Relaxed structures: I4/mcm Hf2Ge(101) on Fm-3m Cu(111)

3 cells of Hf2Ge(101) on 15 of Cu(111), with [010] along [2-31]; the film is strained by +4.1% and −4.2% in the plane and +0.2% along its normal. The learned potential PET-MAD placed the film on the substrate, for up to three pairs of terminations. DFT then relaxed up to 6 Å on each side of the interface, with the rest of the substrate held and the rest of the film rigid, and the same atoms of each slab alone.

The interface (90 Cu, 18 Ge and 36 Hf atoms), relaxed in r2SCAN+rVV10:
144
Lattice="-1.262 6.5574 0 -12.6197 0 0 0 0 38.4" pbc="T T F"
Cu -11.357 0.724 7.686
Cu -8.833 0.724 7.686
Cu -6.309 0.724 7.686
Cu -3.785 0.724 7.686
Cu -1.261 0.724 7.686
Cu -12.619 2.909 7.686
Cu -10.095 2.909 7.686
Cu -7.571 2.909 7.686
Cu -5.047 2.909 7.686
Cu -2.523 2.909 7.686
Cu -11.357 5.095 7.686
Cu -8.833 5.095 7.686
Cu -6.309 5.095 7.686
Cu -3.785 5.095 7.686
Cu -1.261 5.095 7.686
Cu -12.62 1.452 9.713
Cu -10.096 1.452 9.713
Cu -7.572 1.452 9.713
Cu -5.048 1.452 9.713
Cu -2.524 1.452 9.713
Cu -11.358 3.638 9.713
Cu -8.834 3.638 9.713
Cu -6.31 3.638 9.713
Cu -3.786 3.638 9.713
Cu -1.262 3.638 9.713
Cu -12.62 5.824 9.713
Cu -10.096 5.824 9.713
Cu -7.572 5.824 9.713
Cu -5.048 5.824 9.713
Cu -2.524 5.824 9.713
Cu -12.615 0.002 11.746
Cu -10.091 0.002 11.746
Cu -7.567 0.002 11.746
Cu -5.043 0.002 11.746
Cu -2.519 0.002 11.746
Cu -11.353 2.188 11.746
Cu -8.829 2.188 11.746
Cu -6.305 2.188 11.746
Cu -3.781 2.188 11.746
Cu -1.257 2.188 11.746
Cu -12.615 4.374 11.746
Cu -10.091 4.374 11.746
Cu -7.567 4.374 11.746
Cu -5.043 4.374 11.746
Cu -2.519 4.374 11.746
Cu -11.381 0.708 13.795
Cu -8.813 0.722 13.774
Cu -6.268 0.726 13.771
Cu -3.771 0.716 13.828
Cu -1.268 0.74 13.817
Cu -12.614 2.909 13.789
Cu -10.069 2.909 13.757
Cu -7.543 2.925 13.797
Cu -5.04 2.913 13.823
Cu -2.546 2.906 13.798
Cu -11.361 5.104 13.8
Cu -8.821 5.104 13.783
Cu -6.277 5.092 13.834
Cu -3.772 5.108 13.816
Cu -1.253 5.104 13.78
Cu -10.12 1.375 15.737
Cu -7.502 1.412 15.766
Cu -11.299 3.591 15.781
Cu -8.817 3.646 15.808
Cu -1.322 3.628 15.762
Cu -10.109 5.807 15.848
Cu -7.557 5.813 15.813
Cu -2.476 5.853 15.848
Cu -12.642 1.478 15.903
Cu -5.02 1.464 15.881
Cu -2.526 1.484 15.912
Cu -6.282 3.635 15.939
Cu -3.804 3.686 15.893
Cu -12.597 5.766 15.927
Cu -5.013 5.823 15.941
Cu -8.809 2.057 17.603
Cu -12.661 3.922 17.703
Cu -12.442 0.019 17.938
Cu -2.391 0.058 17.903
Cu -11.186 2.04 17.87
Cu -3.786 2.309 17.941
Cu -10.141 4.294 17.91
Cu -7.607 4.378 17.916
Cu -2.465 4.435 17.923
Cu -8.884 6.48 17.863
Cu -6.38 6.529 17.882
Cu -6.367 2.108 17.978
Cu -5.093 4.458 18.225
Cu -9.751 0.381 19.169
Cu -1.547 2.523 19.187
Hf -3.805 0.635 20.015
Hf -8.431 2.782 19.971
Hf -13.002 4.988 19.972
Ge -1.025 0.334 20.124
Ge -5.625 2.678 20.177
Ge -10.253 4.796 20.226
Hf -8.098 6.526 20.507
Hf -11.504 2.078 20.558
Hf -3.43 4.267 20.562
Hf -6.179 4.81 21.944
Hf -9.529 0.414 21.982
Hf -1.539 2.567 21.998
Ge -7.257 2.105 22.319
Ge -11.885 4.282 22.331
Ge -3.894 6.455 22.326
Hf -4.586 1.818 22.708
Hf -9.2 4.018 22.701
Hf -1.229 6.18 22.698
Hf -11.521 2.027 23.963
Hf -3.527 4.216 23.969
Hf -8.153 6.409 23.971
Ge -8.826 1.747 24.372
Ge -0.834 3.93 24.379
Ge -5.462 6.111 24.368
Hf -1.959 1.259 24.743
Hf -6.586 3.458 24.724
Hf -11.214 5.641 24.737
Hf -4.678 1.783 26.074
Hf -9.305 3.968 26.074
Hf -1.312 6.154 26.074
Ge -10.425 1.309 26.43
Ge -2.433 3.495 26.43
Ge -7.06 5.681 26.43
Hf -7.742 1.01 26.847
Hf -12.37 3.196 26.847
Hf -4.377 5.382 26.847
Hf -2.052 1.234 28.098
Hf -6.679 3.42 28.098
Hf -11.306 5.606 28.098
Ge -12.004 0.933 28.462
Ge -4.012 3.119 28.462
Ge -8.639 5.304 28.462
Hf -5.099 0.446 28.903
Hf -9.727 2.631 28.903
Hf -1.734 4.817 28.903
Hf -7.72 0.998 30.076
Hf -12.347 3.184 30.076
Hf -4.354 5.37 30.076
Ge -0.954 0.553 30.716
Ge -5.581 2.739 30.716
Ge -10.208 4.925 30.716
Hf -10.882 0.184 30.792
Hf -2.89 2.37 30.792
Hf -7.517 4.555 30.792

The strained slab of I4/mcm Hf2Ge(101) alone (18 Ge and 36 Hf atoms), relaxed in r2SCAN+rVV10:
54
Lattice="-1.262 6.5574 0 -12.6197 0 0 0 0 24" pbc="T T F"
Hf -3.774 0.537 6.622
Hf -8.401 2.723 6.622
Hf -13.029 4.909 6.622
Ge -1.019 0.279 6.651
Ge -5.646 2.464 6.651
Ge -10.273 4.65 6.651
Hf -11.476 2.004 7.328
Hf -3.484 4.19 7.328
Hf -8.111 6.375 7.328
Hf -9.483 0.347 8.503
Hf -1.491 2.532 8.503
Hf -6.118 4.718 8.503
Ge -7.204 2.053 8.932
Ge -11.831 4.239 8.932
Ge -3.839 6.424 8.932
Hf -4.54 1.753 9.283
Hf -9.168 3.938 9.283
Hf -13.795 6.124 9.283
Hf -11.489 1.976 10.561
Hf -3.496 4.161 10.561
Hf -8.123 6.347 10.561
Ge -8.799 1.676 10.956
Ge -0.807 3.862 10.956
Ge -5.434 6.048 10.956
Hf -1.948 1.201 11.345
Hf -6.575 3.386 11.345
Hf -11.203 5.572 11.345
Hf -4.649 1.729 12.662
Hf -9.277 3.915 12.662
Hf -1.284 6.101 12.662
Ge -10.397 1.255 13.018
Ge -2.405 3.441 13.018
Ge -7.032 5.627 13.018
Hf -7.714 0.957 13.435
Hf -12.341 3.142 13.435
Hf -4.349 5.328 13.435
Hf -2.023 1.181 14.686
Hf -6.651 3.367 14.686
Hf -11.278 5.552 14.686
Ge -11.976 0.879 15.05
Ge -3.983 3.065 15.05
Ge -8.611 5.251 15.05
Hf -5.071 0.392 15.491
Hf -9.698 2.578 15.491
Hf -1.706 4.763 15.491
Hf -7.691 0.945 16.664
Hf -12.319 3.13 16.664
Hf -4.326 5.316 16.664
Ge -0.926 0.5 17.304
Ge -5.553 2.685 17.304
Ge -10.18 4.871 17.304
Hf -10.854 0.13 17.38
Hf -2.861 2.316 17.38
Hf -7.489 4.502 17.38
